Relaxed structures: P-3m1 ZrTe2(0001) on Cmcm Nb2B3(010)

3 cells of ZrTe2(0001) on 4 of Nb2B3(010), with [01-10] along [100]; the film is strained by +4.4% and −4.4% in the plane and +0.1% along its normal. The learned potential PET-MAD placed the film on the substrate, for up to three pairs of terminations. DFT then relaxed up to 6 Å on each side of the interface, with the rest of the substrate held and the rest of the film rigid, and the same atoms of each slab alone.

The interface (48 B, 32 Nb, 12 Te and 6 Zr atoms), relaxed in r2SCAN+rVV10:
98
Lattice="0 6.6035 0 -6.2466 -3.3017 0 0 0 43.2" pbc="T T F"
Nb -5.465 -1.652 6.601
Nb -5.465 1.65 6.601
Nb -2.341 1.65 6.601
Nb -2.341 4.951 6.601
B -3.903 -0.005 7.299
B -0.78 -0.005 7.299
B -3.903 3.297 7.299
B -0.78 3.297 7.299
B -5.465 -0.002 8.24
B -2.342 -0.002 8.24
B -5.465 3.3 8.24
B -2.342 3.3 8.24
Nb -3.905 -1.653 9.157
Nb -3.905 1.649 9.157
Nb -0.781 1.649 9.157
Nb -0.781 4.951 9.157
B -5.467 -0.002 10.039
B -2.343 -0.002 10.039
B -5.467 3.3 10.039
B -2.343 3.3 10.039
B -3.905 -0.002 10.935
B -0.782 -0.001 10.935
B -3.905 3.3 10.935
B -0.782 3.3 10.935
Nb -5.466 -1.651 11.811
Nb -5.466 1.651 11.811
Nb -2.342 1.651 11.811
Nb -2.342 4.953 11.811
B -3.904 0 12.721
B -0.781 0 12.721
B -3.904 3.302 12.721
B -0.781 3.302 12.721
B -5.466 0 13.684
B -2.342 0 13.684
B -5.466 3.302 13.684
B -2.342 3.302 13.684
Nb -3.904 -1.651 14.411
Nb -3.904 1.651 14.411
Nb -0.781 1.651 14.411
Nb -0.781 4.953 14.411
Nb -5.466 0 16.262
Nb -2.342 0 16.262
Nb -5.466 3.302 16.262
Nb -2.342 3.302 16.262
B -3.904 -1.651 16.988
B -3.904 1.651 16.988
B -0.781 1.651 16.988
B -0.781 4.953 16.988
B -5.466 -1.651 17.952
B -5.466 1.651 17.952
B -2.342 1.651 17.952
B -2.342 4.953 17.952
Nb -3.904 0 18.862
Nb -0.781 0 18.862
Nb -3.904 3.302 18.862
Nb -0.781 3.302 18.862
B -5.465 -1.652 19.756
B -5.467 1.651 19.757
B -2.342 1.651 19.761
B -2.342 4.951 19.751
B -3.907 1.651 20.645
B -0.778 1.652 20.645
B -3.906 -1.654 20.654
B -0.778 4.95 20.654
Nb -2.343 -0.025 21.548
Nb -5.467 -0.002 21.553
Nb -5.466 3.3 21.555
Nb -2.343 3.323 21.555
B -3.907 -1.655 22.498
B -3.908 1.655 22.455
B -0.777 1.655 22.455
B -0.778 4.948 22.499
B -2.343 1.654 23.272
B -5.479 -1.657 23.379
B -5.452 1.645 23.38
B -2.343 4.935 23.399
Nb -3.874 0.009 24.135
Nb -0.811 0.008 24.139
Nb -3.916 3.29 24.184
Nb -0.766 3.289 24.183
Te -2.34 1.775 26.172
Te -4.377 -1.49 26.505
Te -0.306 5.108 26.504
Zr -2.338 -0.455 28.33
Zr -4.404 2.826 28.253
Zr -0.276 2.832 28.257
Te -4.459 0.578 30.008
Te -0.215 0.578 30.003
Te -2.339 3.865 30.017
Te -4.415 -1.71 33.187
Te -2.333 1.592 33.187
Te -0.251 4.893 33.187
Zr -2.334 -0.676 34.95
Zr -4.416 2.626 34.95
Zr -0.251 2.626 34.95
Te -4.414 0.376 36.721
Te -0.249 0.376 36.721
Te -2.332 3.678 36.721

The strained slab of P-3m1 ZrTe2(0001) alone (12 Te and 6 Zr atoms), relaxed in r2SCAN+rVV10:
18
Lattice="0 6.6035 0 -6.2466 -3.3017 0 0 0 24" pbc="T T F"
Te -4.402 -1.555 6.856
Te -2.319 1.745 6.855
Te -0.238 5.045 6.855
Zr -2.316 -0.524 8.623
Zr -4.398 2.778 8.621
Zr -0.232 2.779 8.627
Te -4.398 0.536 10.391
Te -0.233 0.534 10.392
Te -2.316 3.838 10.391
Te -4.389 -1.767 13.611
Te -2.307 1.535 13.611
Te -0.225 4.837 13.611
Zr -2.307 -0.733 15.374
Zr -4.389 2.569 15.374
Zr -0.225 2.569 15.374
Te -4.388 0.319 17.145
Te -0.223 0.319 17.145
Te -2.305 3.621 17.145
